Relaxed structures from a DFT study of CpH adsorbed on Ru(0001), with a quarter layer of O in hcp hollows (2×2)

They can include metastable forms and reference structures, such as a clean host or a free molecule. Learned potentials proposed many of the starting structures, and made any amorphous part.

A slab (C5H6O4Ru64), relaxed in r2SCAN+rVV10 with the first 32 atoms held:
79
Lattice="10.788 0 0 -5.394 9.3427 0 0 0 28" pbc="T T F"
Ru 0 1.557 5
Ru 2.697 1.557 5
Ru 5.394 1.557 5
Ru 8.091 1.557 5
Ru -1.349 3.893 5
Ru 1.349 3.893 5
Ru 4.045 3.893 5
Ru 6.743 3.893 5
Ru -2.697 6.229 5
Ru 0 6.229 5
Ru 2.697 6.229 5
Ru 5.394 6.229 5
Ru -4.045 8.564 5
Ru -1.349 8.564 5
Ru 1.349 8.564 5
Ru 4.045 8.564 5
Ru 1.349 0.779 7.126
Ru 4.045 0.779 7.126
Ru 6.743 0.779 7.126
Ru 9.44 0.779 7.126
Ru 0 3.114 7.126
Ru 2.697 3.114 7.126
Ru 5.394 3.114 7.126
Ru 8.091 3.114 7.126
Ru -1.349 5.45 7.126
Ru 1.349 5.45 7.126
Ru 4.045 5.45 7.126
Ru 6.743 5.45 7.126
Ru -2.697 7.786 7.126
Ru 0 7.786 7.126
Ru 2.697 7.786 7.126
Ru 5.394 7.786 7.126
Ru 5.396 1.543 9.219
Ru 0.011 1.558 9.229
Ru 8.082 1.551 9.248
Ru -1.343 3.91 9.238
Ru -2.687 6.227 9.226
Ru 2.699 6.22 9.213
Ru -4.016 8.569 9.248
Ru 4.021 8.552 9.236
Ru 2.708 1.534 9.261
Ru 1.343 3.897 9.251
Ru 4.068 3.897 9.284
Ru 6.744 3.887 9.283
Ru 0.003 6.202 9.261
Ru 5.397 6.2 9.29
Ru -1.376 8.585 9.273
Ru 1.375 8.578 9.271
Ru 9.451 0.713 11.27
Ru 2.679 3.094 11.273
Ru 8.148 3.065 11.348
Ru 0.034 3.163 11.341
Ru 1.304 5.434 11.326
Ru 0 7.787 11.265
Ru 2.676 7.843 11.345
Ru 5.395 7.797 11.256
Ru 1.344 0.748 11.35
Ru 3.949 0.724 11.367
Ru 6.835 0.711 11.354
Ru 5.398 3.188 11.367
Ru -1.271 5.445 11.355
Ru 4.128 5.384 11.375
Ru 6.665 5.393 11.368
Ru -2.691 7.865 11.356
O 5.399 1.53 12.479
O 2.705 6.215 12.508
O -2.727 6.254 12.501
O -0.101 0.491 12.935
C -1.136 3.692 13.366
C 0.054 2.894 13.493
C 8.449 2.893 13.504
H -1.124 4.764 13.567
H 8.38 0.7 13.945
C -0.361 1.494 13.936
H 0.95 3.333 13.922
H 7.571 3.385 13.918
C 8.911 1.617 14.216
H 0.193 1.174 14.824
H 8.767 1.768 15.292

A slab (C5H6O4Ru64), relaxed in r2SCAN+rVV10 with the first 32 atoms held:
79
Lattice="10.788 0 0 -5.394 9.3427 0 0 0 28" pbc="T T F"
Ru 0 1.557 5
Ru 2.697 1.557 5
Ru 5.394 1.557 5
Ru 8.091 1.557 5
Ru -1.349 3.893 5
Ru 1.349 3.893 5
Ru 4.045 3.893 5
Ru 6.743 3.893 5
Ru -2.697 6.229 5
Ru 0 6.229 5
Ru 2.697 6.229 5
Ru 5.394 6.229 5
Ru -4.045 8.564 5
Ru -1.349 8.564 5
Ru 1.349 8.564 5
Ru 4.045 8.564 5
Ru 1.349 0.779 7.126
Ru 4.045 0.779 7.126
Ru 6.743 0.779 7.126
Ru 9.44 0.779 7.126
Ru 0 3.114 7.126
Ru 2.697 3.114 7.126
Ru 5.394 3.114 7.126
Ru 8.091 3.114 7.126
Ru -1.349 5.45 7.126
Ru 1.349 5.45 7.126
Ru 4.045 5.45 7.126
Ru 6.743 5.45 7.126
Ru -2.697 7.786 7.126
Ru 0 7.786 7.126
Ru 2.697 7.786 7.126
Ru 5.394 7.786 7.126
Ru 0.009 1.554 9.223
Ru 5.398 1.553 9.215
Ru -2.69 6.226 9.213
Ru 2.703 6.223 9.215
Ru 2.7 1.529 9.277
Ru 8.093 1.527 9.268
Ru -1.318 3.903 9.273
Ru 1.322 3.905 9.274
Ru 4.075 3.904 9.273
Ru 6.718 3.909 9.267
Ru 0.005 6.198 9.271
Ru 5.401 6.2 9.271
Ru -4.017 8.576 9.274
Ru -1.375 8.579 9.268
Ru 1.376 8.574 9.269
Ru 4.018 8.577 9.265
Ru 2.701 3.118 11.287
Ru 8.09 3.115 11.264
Ru -0.001 7.786 11.264
Ru 5.393 7.787 11.264
Ru 1.43 0.722 11.372
Ru 3.977 0.728 11.357
Ru 6.823 0.729 11.362
Ru 9.349 0.727 11.352
Ru -0.009 3.204 11.369
Ru 5.408 3.204 11.354
Ru -1.264 5.404 11.363
Ru 1.269 5.414 11.358
Ru 4.138 5.412 11.356
Ru 6.669 5.407 11.363
Ru -2.694 7.873 11.363
Ru 2.694 7.87 11.362
O -0.027 1.535 12.47
O 5.401 1.563 12.498
O -2.691 6.225 12.499
O 2.71 6.219 12.499
H 3.266 3.487 13.283
C 2.88 3.209 14.304
H 3.557 1.035 14.421
C 2.745 1.739 14.527
H 1.265 4.798 14.545
C 1.523 3.751 14.602
C 1.485 1.486 14.948
H 3.663 3.659 14.931
C 0.73 2.728 14.992
H 1.084 0.514 15.205
H -0.309 2.804 15.282

A slab (O4Ru64), relaxed in r2SCAN+rVV10 with the first 32 atoms held:
68
Lattice="10.788 0 0 -5.394 9.3427 0 0 0 24" pbc="T T F"
Ru 0 1.557 5
Ru 2.697 1.557 5
Ru 5.394 1.557 5
Ru 8.091 1.557 5
Ru -1.349 3.893 5
Ru 1.349 3.893 5
Ru 4.045 3.893 5
Ru 6.743 3.893 5
Ru -2.697 6.229 5
Ru 0 6.229 5
Ru 2.697 6.229 5
Ru 5.394 6.229 5
Ru -4.045 8.564 5
Ru -1.349 8.564 5
Ru 1.349 8.564 5
Ru 4.045 8.564 5
Ru 1.349 0.779 7.126
Ru 4.045 0.779 7.126
Ru 6.743 0.779 7.126
Ru 9.44 0.779 7.126
Ru 0 3.114 7.126
Ru 2.697 3.114 7.126
Ru 5.394 3.114 7.126
Ru 8.091 3.114 7.126
Ru -1.349 5.45 7.126
Ru 1.349 5.45 7.126
Ru 4.045 5.45 7.126
Ru 6.743 5.45 7.126
Ru -2.697 7.786 7.126
Ru 0 7.786 7.126
Ru 2.697 7.786 7.126
Ru 5.394 7.786 7.126
Ru 2.713 1.544 9.24
Ru 5.399 1.544 9.215
Ru 8.083 1.545 9.241
Ru -2.692 6.228 9.215
Ru 2.706 6.226 9.216
Ru -4.021 8.568 9.249
Ru 4.026 8.571 9.248
Ru 0.007 1.552 9.252
Ru -1.336 3.896 9.259
Ru 1.34 3.9 9.257
Ru 4.061 3.904 9.278
Ru 6.731 3.906 9.273
Ru 0.004 6.204 9.271
Ru 5.394 6.205 9.264
Ru -1.374 8.587 9.271
Ru 1.378 8.583 9.276
Ru 2.65 3.084 11.272
Ru 8.141 3.084 11.271
Ru -0.002 3.171 11.3
Ru -0.001 7.794 11.27
Ru 5.4 7.874 11.308
Ru 1.364 0.738 11.384
Ru 3.943 0.724 11.362
Ru 6.854 0.719 11.363
Ru 9.438 0.75 11.387
Ru 5.397 3.2 11.357
Ru -1.263 5.394 11.356
Ru 1.272 5.401 11.354
Ru 4.126 5.404 11.368
Ru 6.666 5.41 11.363
Ru -2.668 7.84 11.355
Ru 2.664 7.835 11.358
O 5.4 1.543 12.454
O -2.68 6.207 12.49
O 2.694 6.2 12.495
O -0.001 0.015 12.697

A slab (C5H6O4Ru64), relaxed in rev-vdW-DF2 with the first 32 atoms held:
79
Lattice="10.8452 0 0 -5.4226 9.3922 0 0 0 28.1484" pbc="T T F"
Ru 0 1.565 5.027
Ru 2.711 1.565 5.027
Ru 5.423 1.565 5.027
Ru 8.134 1.565 5.027
Ru -1.356 3.914 5.027
Ru 1.356 3.914 5.027
Ru 4.066 3.914 5.027
Ru 6.779 3.914 5.027
Ru -2.711 6.262 5.027
Ru 0 6.262 5.027
Ru 2.711 6.262 5.027
Ru 5.423 6.262 5.027
Ru -4.066 8.609 5.027
Ru -1.356 8.609 5.027
Ru 1.356 8.609 5.027
Ru 4.066 8.609 5.027
Ru 1.356 0.783 7.164
Ru 4.066 0.783 7.164
Ru 6.779 0.783 7.164
Ru 9.49 0.783 7.164
Ru 0 3.131 7.164
Ru 2.711 3.131 7.164
Ru 5.423 3.131 7.164
Ru 8.134 3.131 7.164
Ru -1.356 5.479 7.164
Ru 1.356 5.479 7.164
Ru 4.066 5.479 7.164
Ru 6.779 5.479 7.164
Ru -2.711 7.827 7.164
Ru 0 7.827 7.164
Ru 2.711 7.827 7.164
Ru 5.423 7.827 7.164
Ru 2.721 1.544 9.31
Ru 0.01 1.568 9.278
Ru 5.425 1.553 9.268
Ru 8.125 1.56 9.297
Ru -1.353 3.929 9.288
Ru 1.351 3.917 9.299
Ru 4.087 3.916 9.331
Ru 6.779 3.909 9.328
Ru 0.003 6.237 9.307
Ru 5.426 6.236 9.338
Ru -2.702 6.26 9.275
Ru 2.713 6.254 9.262
Ru -4.04 8.614 9.297
Ru -1.381 8.629 9.319
Ru 1.38 8.623 9.316
Ru 4.043 8.598 9.285
Ru 9.504 0.723 11.33
Ru 2.694 3.111 11.335
Ru 0 7.828 11.326
Ru 5.423 7.836 11.319
Ru 3.974 0.73 11.426
Ru 6.866 0.717 11.412
Ru 1.347 0.757 11.407
Ru 8.192 3.081 11.409
Ru 0.034 3.179 11.404
Ru 5.426 3.204 11.427
Ru 4.147 5.415 11.434
Ru 6.702 5.424 11.427
Ru -1.28 5.476 11.413
Ru 1.313 5.466 11.386
Ru -2.705 7.906 11.416
Ru 2.69 7.883 11.405
O 5.427 1.542 12.548
O 2.721 6.249 12.578
O -2.742 6.287 12.569
O -0.101 0.499 13.002
C -1.106 3.723 13.438
C 0.077 2.909 13.566
C 8.524 2.931 13.57
H -1.083 4.801 13.647
H 8.428 0.731 14.016
C -0.354 1.512 14.009
H 0.99 3.337 13.989
H 7.643 3.434 13.985
C 8.972 1.649 14.286
H 0.201 1.181 14.903
H 8.827 1.804 15.371

A slab (C5H6O4Ru64), relaxed in vdW-DF2 with the first 32 atoms held:
79
Lattice="11.1785 0 0 -5.5893 9.6809 0 0 0 29.0136" pbc="T T F"
Ru 0 1.613 5.181
Ru 2.795 1.613 5.181
Ru 5.589 1.613 5.181
Ru 8.384 1.613 5.181
Ru -1.398 4.034 5.181
Ru 1.398 4.034 5.181
Ru 4.191 4.034 5.181
Ru 6.987 4.034 5.181
Ru -2.795 6.455 5.181
Ru 0 6.455 5.181
Ru 2.795 6.455 5.181
Ru 5.589 6.455 5.181
Ru -4.191 8.874 5.181
Ru -1.398 8.874 5.181
Ru 1.398 8.874 5.181
Ru 4.191 8.874 5.181
Ru 1.398 0.807 7.384
Ru 4.191 0.807 7.384
Ru 6.987 0.807 7.384
Ru 9.782 0.807 7.384
Ru 0 3.227 7.384
Ru 2.795 3.227 7.384
Ru 5.589 3.227 7.384
Ru 8.384 3.227 7.384
Ru -1.398 5.647 7.384
Ru 1.398 5.647 7.384
Ru 4.191 5.647 7.384
Ru 6.987 5.647 7.384
Ru -2.795 8.068 7.384
Ru 0 8.068 7.384
Ru 2.795 8.068 7.384
Ru 5.589 8.068 7.384
Ru 5.592 1.601 9.544
Ru 2.796 6.446 9.537
Ru -2.789 6.454 9.546
Ru 0.01 1.621 9.566
Ru 2.799 1.587 9.599
Ru 8.373 1.607 9.589
Ru -1.391 4.047 9.581
Ru 1.39 4.038 9.588
Ru 4.218 4.039 9.621
Ru 6.992 4.024 9.634
Ru 0.009 6.425 9.591
Ru 5.596 6.418 9.626
Ru -4.162 8.883 9.581
Ru -1.432 8.899 9.608
Ru 1.426 8.892 9.603
Ru 4.165 8.859 9.563
Ru 5.589 8.069 11.649
Ru 9.783 0.728 11.671
Ru 2.771 3.205 11.675
Ru -1.309 5.649 11.736
Ru 1.326 5.622 11.741
Ru -0.004 8.074 11.662
Ru 4.07 0.749 11.786
Ru 7.093 0.729 11.766
Ru 1.4 0.78 11.78
Ru 8.45 3.175 11.785
Ru 0.028 3.3 11.762
Ru 5.587 3.312 11.784
Ru 4.285 5.574 11.789
Ru 6.897 5.581 11.787
Ru 2.774 8.141 11.754
Ru -2.798 8.172 11.773
O 5.593 1.58 12.884
O 2.793 6.443 12.907
O -2.807 6.48 12.899
O -0.135 0.586 13.394
C -0.049 3.016 14.049
C -1.258 3.783 14.024
C 8.747 2.966 14.107
H -1.276 4.86 14.129
H 8.711 0.737 14.424
C -0.414 1.576 14.446
H 0.867 3.453 14.43
H 7.823 3.402 14.468
C 9.227 1.642 14.746
H 0.16 1.237 15.312
H 9.083 1.726 15.831

A slab (O4Ru64), relaxed in vdW-DF2 with the first 32 atoms held:
68
Lattice="11.1785 0 0 -5.5893 9.6809 0 0 0 29.0136" pbc="T T F"
Ru 0 1.613 5.181
Ru 2.795 1.613 5.181
Ru 5.589 1.613 5.181
Ru 8.384 1.613 5.181
Ru -1.398 4.034 5.181
Ru 1.398 4.034 5.181
Ru 4.191 4.034 5.181
Ru 6.987 4.034 5.181
Ru -2.795 6.455 5.181
Ru 0 6.455 5.181
Ru 2.795 6.455 5.181
Ru 5.589 6.455 5.181
Ru -4.191 8.874 5.181
Ru -1.398 8.874 5.181
Ru 1.398 8.874 5.181
Ru 4.191 8.874 5.181
Ru 1.398 0.807 7.384
Ru 4.191 0.807 7.384
Ru 6.987 0.807 7.384
Ru 9.782 0.807 7.384
Ru 0 3.227 7.384
Ru 2.795 3.227 7.384
Ru 5.589 3.227 7.384
Ru 8.384 3.227 7.384
Ru -1.398 5.647 7.384
Ru 1.398 5.647 7.384
Ru 4.191 5.647 7.384
Ru 6.987 5.647 7.384
Ru -2.795 8.068 7.384
Ru 0 8.068 7.384
Ru 2.795 8.068 7.384
Ru 5.589 8.068 7.384
Ru 5.594 1.603 9.542
Ru -2.791 6.454 9.541
Ru 2.803 6.453 9.542
Ru 0.006 1.608 9.588
Ru 2.809 1.599 9.574
Ru 8.374 1.6 9.574
Ru -1.385 4.04 9.59
Ru 1.389 4.043 9.588
Ru 4.209 4.048 9.618
Ru 6.973 4.05 9.612
Ru 0.004 6.425 9.608
Ru 5.589 6.429 9.602
Ru -4.167 8.879 9.583
Ru -1.427 8.9 9.604
Ru 1.431 8.897 9.611
Ru 4.17 8.882 9.583
Ru 2.737 3.192 11.675
Ru 8.443 3.192 11.673
Ru -0.002 3.294 11.705
Ru -0.002 8.078 11.669
Ru 5.594 8.156 11.724
Ru 4.07 0.748 11.779
Ru 7.118 0.741 11.78
Ru 1.442 0.77 11.81
Ru 9.751 0.786 11.814
Ru 5.591 3.328 11.771
Ru -1.297 5.58 11.773
Ru 1.307 5.588 11.771
Ru 4.286 5.597 11.783
Ru 6.896 5.606 11.777
Ru -2.761 8.136 11.768
Ru 2.756 8.13 11.771
O 5.596 1.598 12.855
O -2.773 6.434 12.895
O 2.79 6.427 12.902
O -0.004 0.038 13.109
